Relaxed structures from a DFT study of interstitial H in a stack of amorphous HfO2 between Pt(111) electrodes

They can include metastable forms and reference structures, such as a clean host or a free molecule. Learned potentials proposed many of the starting structures, and made any amorphous part.

A periodic cell (HHf46O92Pt75), relaxed in r2SCAN:
214
Lattice="10.0476 0 0 0.3865 10.0402 0 -0.5314 -0.224 28.2501" pbc="T T T"
Pt 9.027 7.303 0.033
Pt 7.059 9.315 0.022
Pt 9.79 9.92 0.004
Pt 4.572 1.171 0.122
Pt 5.393 3.777 0.092
Pt 3.578 5.834 0.113
Pt 6.271 6.409 0.073
Pt 9.738 4.15 2.126
Pt 8.934 1.483 2.227
Pt 5.848 8.149 2.24
Pt 3.465 0.065 2.341
Pt 6.23 0.84 2.271
Pt 1.543 2.067 2.266
Pt 7.016 3.516 2.251
Pt 2.362 4.79 2.284
Pt 7.797 6.146 2.272
Pt 0.455 6.782 2.333
Pt 3.128 7.483 2.348
Pt 8.534 8.843 2.284
Pt 4.225 2.789 2.372
Pt 5.059 5.477 2.394
Pt 1.183 9.437 2.36
Pt 1.164 3.755 4.433
Pt 7.777 0.352 4.526
Pt 5.835 2.37 4.505
Pt 8.552 3.06 4.481
Pt 6.636 5.054 4.54
Pt 7.38 7.706 4.549
Pt 5.441 9.703 4.494
Pt 0.386 1.053 4.568
Pt 3.081 1.702 4.566
Pt 3.862 4.43 4.597
Pt 9.32 5.715 4.591
Pt 4.655 7.078 4.605
Pt 10.05 8.38 4.644
Pt 1.922 6.425 4.683
Pt 2.666 9.054 4.664
H 1.129 3.906 6.248
Pt 4.701 1.237 6.708
Pt 5.495 3.933 6.733
Pt 7.394 1.938 6.75
Pt 2.786 3.325 6.816
Pt 8.156 4.666 6.834
Pt 6.212 6.631 6.825
Pt 4.287 8.654 6.839
Pt 7.02 9.314 6.78
Pt 9.308 -0.015 6.897
Pt 1.947 0.647 6.855
Pt 10.018 2.64 6.886
Pt 3.504 6.015 6.911
Pt 8.904 7.371 6.899
Pt 0.754 5.425 7.088
Pt 1.522 8.042 7.081
Pt 4.354 2.785 8.966
Pt 3.605 0.242 9.086
Pt 6.265 0.838 9.08
Pt 1.642 2.292 9.118
Pt 7.061 3.463 9.09
Pt 5.194 5.458 9.057
Pt 5.894 8.25 9.138
Pt 8.911 1.539 9.243
Pt 2.381 4.96 9.199
Pt 7.789 6.289 9.161
Pt 3.171 7.67 9.197
Pt 9.667 4.224 9.314
Pt 1.233 9.729 9.311
Pt 0.371 6.993 9.399
Pt 8.534 8.949 9.365
O 5.291 4.748 11.075
O 2.809 5.042 11.206
O 3.23 7.833 11.264
O 0.933 0.142 11.381
O 9.286 4.284 11.355
Hf 3.856 3.154 11.519
O 9.977 6.837 11.515
Hf 4.858 6.723 11.617
Hf 7.188 4.119 11.842
Hf 8.984 0.839 11.862
O 3.738 1.036 11.948
Hf 1.384 8.207 12.047
Hf 7.94 7.99 12.126
O 5.846 8.402 12.073
O 7.156 0.013 12.196
Hf 0.988 4.937 12.23
O 7.005 6.13 12.308
O 7.974 2.41 12.579
O 5.457 2.968 12.731
O 2.182 3.16 12.659
O 9.645 9.009 12.969
Hf 5.274 0.215 13.122
O 0.131 1.687 13.294
O 1.841 6.54 13.282
Hf 2.093 1.174 13.362
O 4.648 6.444 13.584
O 2.215 9.093 13.686
O 7.256 4.266 14.03
O 0.093 4.489 14.001
O 7.754 7.75 14.149
O 3.981 1.564 14.367
Hf 8.843 2.82 14.44
O 4.661 9.111 14.516
Hf 6.518 6.129 14.624
Hf 3.236 7.525 14.618
O 6.406 0.911 14.733
Hf 5.575 2.887 14.84
Hf 9.367 8.858 15.145
O 8.922 0.944 15.379
O 1.846 1.229 15.387
O 0.307 7.173 15.472
O 5.053 4.611 15.593
Hf 0.799 5.347 15.762
O 2.715 5.813 15.819
O 7.333 2.912 16.137
O 5.401 7.033 16.142
Hf 3.682 0.266 16.155
O 9.832 3.4 16.204
O 7.731 6.02 16.294
O 3.115 8.396 16.456
O 7.971 8.905 16.564
O 4.921 1.914 16.665
Hf 7.017 0.854 16.815
O 0.521 9.371 16.775
Hf 0.437 1.408 16.898
Hf 4.232 5.668 17.242
Hf 8.258 4.425 17.404
O 5.736 9.555 17.491
Hf 6.768 7.638 17.637
O 2.149 0.498 17.737
O 0.238 5.276 17.735
O 8.728 1.252 17.921
Hf 1.764 8.429 17.999
O 3.263 4.044 18.147
O 6.036 4.436 18.087
Hf 4.83 2.796 18.502
O 0.942 2.704 18.608
O 2.545 6.491 18.575
O 5.102 6.863 18.748
O 6.554 1.615 18.841
O 7.814 6.182 18.889
O 8.343 3.747 19.242
O 4.084 1.131 19.33
Hf 1.465 4.628 19.346
O 7.406 8.58 19.444
O 0.342 7.987 19.52
Hf 2.123 1.332 19.666
O 2.799 8.919 19.679
O 0.25 0.525 19.944
Hf 8.609 1.824 19.897
Hf 5.758 0.066 20.03
Hf 6.627 4.75 20.127
Hf 3.735 7.137 20.303
O 4.971 3.591 20.376
Hf 8.748 7.293 20.416
O 2.321 3.044 20.777
O 0.118 5.395 20.842
O 2.646 5.487 20.993
O 7.445 0.708 21.095
O 5.086 8.582 21.191
Hf 1.258 9.055 21.206
O 5.128 5.889 21.331
O 7.353 3.268 21.364
O 9.742 2.541 21.509
O 7.685 5.837 21.538
O 2.331 0.544 21.637
O 5.054 1.079 21.687
Hf 3.813 3.991 22.031
O 0.035 7.702 22.085
O 2.644 7.771 22.075
O 7.776 8.334 22.203
Hf 8.964 4.264 22.334
Hf 6.214 7.167 22.461
Hf 6.653 1.829 22.736
Hf 1.168 1.924 22.743
Hf 1.36 6.142 22.696
O 0.104 0.097 22.771
Hf 3.9 -0.129 22.875
O 0.966 4.086 23.039
O 5.506 3.574 23.239
O 3.016 2.588 23.338
O 3.049 5.256 23.701
O 9.403 5.775 23.658
Hf 9.181 8.861 23.724
O 5.179 8.31 23.807
O 8.062 3.174 23.902
O 7.812 0.614 23.952
O 5.172 0.925 24.089
O 6.31 6.049 24.102
O 2.502 0.023 24.346
O 0.898 7.564 24.576
O 0.705 2.308 24.755
Hf 2.312 3.79 24.919
Hf 6.158 4.287 25.073
O 8.068 7.761 25.137
Hf 8.896 1.734 25.33
O -0.34 -0.139 25.453
Hf 9.373 6.188 25.582
Hf 5.856 7.63 25.573
Hf 1.934 8.961 25.63
O 4.271 3.3 25.675
O 0.978 4.988 25.948
Hf 5.07 1.338 25.979
O 6.832 2.259 26.016
O 7.971 4.782 26.029
O 3.799 8.141 26.166
O 6.255 9.501 26.291
O 5.427 5.807 26.356
Pt -0.395 2.262 27.997
Pt 1.455 0.267 28.149
Pt 7.902 4.448 28.104
Pt 0.513 4.945 28.07
Pt 7.011 1.818 28.209
Pt 2.213 2.89 28.177
Pt 1.065 7.66 28.181
Pt 3.742 8.27 28.223

A periodic cell (HHf46O92Pt75), relaxed in r2SCAN:
214
Lattice="10.0476 0 0 0.3865 10.0402 0 -0.5314 -0.224 28.2501" pbc="T T T"
Pt 9.016 7.289 0.031
Pt 7.049 9.303 0.016
Pt 4.559 1.168 0.116
Pt 5.362 3.776 0.062
Pt 3.54 5.833 0.142
Pt 6.245 6.408 0.074
Pt 9.771 4.166 2.126
Pt 8.94 1.464 2.179
Pt 7.01 3.529 2.182
Pt 5.847 8.154 2.244
Pt 6.237 0.845 2.256
Pt 1.536 2.093 2.313
Pt 7.799 6.149 2.274
Pt 0.46 6.798 2.342
Pt 8.534 8.837 2.276
Pt 3.469 0.088 2.353
Pt 4.231 2.799 2.375
Pt 2.355 4.792 2.358
Pt 5.054 5.476 2.396
Pt 3.129 7.5 2.354
Pt 1.185 9.453 2.356
Pt 8.568 3.068 4.337
Pt 7.795 0.355 4.514
Pt 5.857 2.38 4.488
Pt 6.649 5.059 4.533
Pt 5.462 9.719 4.495
Pt 0.406 1.076 4.582
Pt 3.092 1.731 4.585
Pt 1.172 3.793 4.579
Pt 3.88 4.436 4.618
Pt 9.33 5.729 4.599
Pt 4.672 7.091 4.607
Pt 7.398 7.708 4.555
Pt 10.068 8.402 4.641
Pt 1.937 6.443 4.692
Pt 2.687 9.069 4.662
H 8.563 3.127 6.192
Pt 4.711 1.242 6.709
Pt 5.515 3.943 6.726
Pt 7.383 1.897 6.763
Pt 2.765 3.352 6.826
Pt 6.225 6.652 6.834
Pt 4.31 8.663 6.846
Pt 7.044 9.307 6.785
Pt 9.347 -0.006 6.895
Pt 1.985 0.646 6.869
Pt 0.12 2.68 6.909
Pt 8.182 4.763 6.885
Pt 3.528 6.019 6.915
Pt 8.954 7.385 6.909
Pt 0.819 5.358 7.027
Pt 1.554 8.03 7.072
Pt 4.387 2.795 8.949
Pt 3.634 0.248 9.103
Pt 6.294 0.845 9.105
Pt 7.088 3.47 9.092
Pt 5.225 5.47 9.059
Pt 8.95 1.556 9.228
Pt 1.691 2.294 9.157
Pt 2.394 4.964 9.192
Pt 7.811 6.317 9.197
Pt 3.199 7.673 9.198
Pt 5.923 8.268 9.155
Pt 9.701 4.237 9.31
Pt 1.264 9.734 9.309
Pt 0.398 6.985 9.376
Pt 8.571 8.965 9.365
O 5.304 4.747 11.072
O 2.826 5.049 11.201
O 9.301 4.289 11.349
O 3.244 7.837 11.265
O 0.949 0.146 11.383
Hf 3.867 3.155 11.508
O 10.009 6.832 11.498
Hf 4.868 6.721 11.617
Hf 7.202 4.121 11.835
Hf 8.995 0.839 11.853
O 3.75 1.035 11.942
Hf 1.398 8.209 12.044
Hf 7.948 7.992 12.119
O 5.856 8.403 12.069
O 7.167 0.015 12.195
Hf 1.002 4.94 12.226
O 7.015 6.13 12.312
O 7.987 2.412 12.57
O 5.466 2.965 12.725
O 2.196 3.162 12.653
O 9.656 9.006 12.961
Hf 5.284 0.217 13.119
O 0.14 1.687 13.29
O 1.853 6.541 13.283
Hf 2.102 1.175 13.354
O 4.659 6.445 13.583
O 2.225 9.095 13.687
O 7.264 4.264 14.028
O 0.103 4.489 13.995
O 7.763 7.753 14.144
O 3.988 1.565 14.361
Hf 8.851 2.821 14.435
O 4.672 9.113 14.515
Hf 6.528 6.129 14.621
Hf 3.247 7.527 14.617
O 6.415 0.915 14.73
Hf 5.583 2.889 14.835
Hf 9.374 8.859 15.14
O 8.931 0.945 15.375
O 1.854 1.23 15.383
O 0.311 7.173 15.469
O 5.059 4.612 15.591
Hf 0.806 5.349 15.757
O 2.722 5.816 15.819
Hf 3.685 0.27 16.149
O 7.34 2.913 16.136
O 5.409 7.034 16.14
O 9.839 3.401 16.199
O 7.74 6.02 16.292
O 3.123 8.399 16.455
O 7.977 8.907 16.559
O 4.927 1.914 16.661
Hf 7.023 0.855 16.813
O 0.527 9.371 16.771
Hf 0.442 1.409 16.895
Hf 4.239 5.669 17.24
Hf 8.265 4.426 17.401
O 5.747 9.557 17.499
Hf 6.775 7.641 17.636
O 2.153 0.5 17.735
O 0.245 5.277 17.732
O 8.734 1.252 17.919
Hf 1.77 8.431 17.997
O 3.268 4.046 18.145
O 6.041 4.438 18.084
Hf 4.836 2.798 18.498
O 0.947 2.706 18.607
O 2.552 6.494 18.573
O 5.109 6.864 18.747
O 6.56 1.619 18.839
O 7.821 6.184 18.888
O 8.348 3.749 19.241
O 4.088 1.134 19.326
Hf 1.47 4.63 19.343
O 7.414 8.581 19.443
O 0.347 7.989 19.519
Hf 2.127 1.334 19.664
O 2.804 8.922 19.679
O 0.255 0.528 19.947
Hf 8.614 1.826 19.896
Hf 5.762 0.066 20.023
Hf 6.631 4.752 20.124
Hf 3.741 7.138 20.302
O 4.975 3.592 20.373
Hf 8.754 7.295 20.414
O 2.323 3.045 20.776
O 0.123 5.396 20.842
O 2.65 5.489 20.991
O 7.448 0.709 21.091
O 5.093 8.581 21.189
Hf 1.263 9.056 21.206
O 5.133 5.889 21.331
O 7.355 3.271 21.364
O 9.742 2.541 21.514
O 7.691 5.838 21.537
O 2.335 0.546 21.638
O 5.057 1.077 21.683
Hf 3.817 3.991 22.029
O 0.04 7.704 22.085
O 2.65 7.774 22.074
O 7.78 8.334 22.205
Hf 8.965 4.266 22.337
Hf 6.219 7.166 22.461
Hf 6.657 1.827 22.733
Hf 1.171 1.925 22.744
Hf 1.364 6.144 22.692
O 0.113 0.095 22.775
Hf 3.903 -0.133 22.871
O 0.969 4.088 23.04
O 5.506 3.571 23.242
O 3.018 2.59 23.337
O 3.053 5.259 23.696
O 9.407 5.776 23.662
Hf 9.186 8.859 23.726
O 5.181 8.305 23.807
O 7.82 0.616 23.948
O 8.059 3.178 23.905
O 5.179 0.921 24.08
O 6.319 6.044 24.102
O 2.516 0.025 24.357
O 0.902 7.567 24.58
O 0.706 2.31 24.755
Hf 2.309 3.8 24.914
Hf 6.163 4.283 25.074
O 8.073 7.759 25.14
Hf 8.897 1.734 25.331
O -0.338 -0.138 25.456
Hf 9.386 6.186 25.589
Hf 5.861 7.625 25.571
Hf 1.939 8.962 25.638
O 4.264 3.303 25.685
Hf 5.052 1.33 25.969
O 6.823 2.249 26.006
O 7.979 4.775 26.036
O 0.992 4.993 25.955
O 3.799 8.137 26.17
O 6.246 9.499 26.287
O 5.431 5.804 26.354
Pt -0.411 2.252 28.002
Pt 7.865 4.437 28.101
Pt 0.47 4.93 28.097
Pt 1.443 0.266 28.162
Pt 6.983 1.803 28.173
Pt 2.187 2.89 28.224
Pt 1.058 7.649 28.182
Pt 3.733 8.266 28.226
Pt 9.249 9.68 28.231
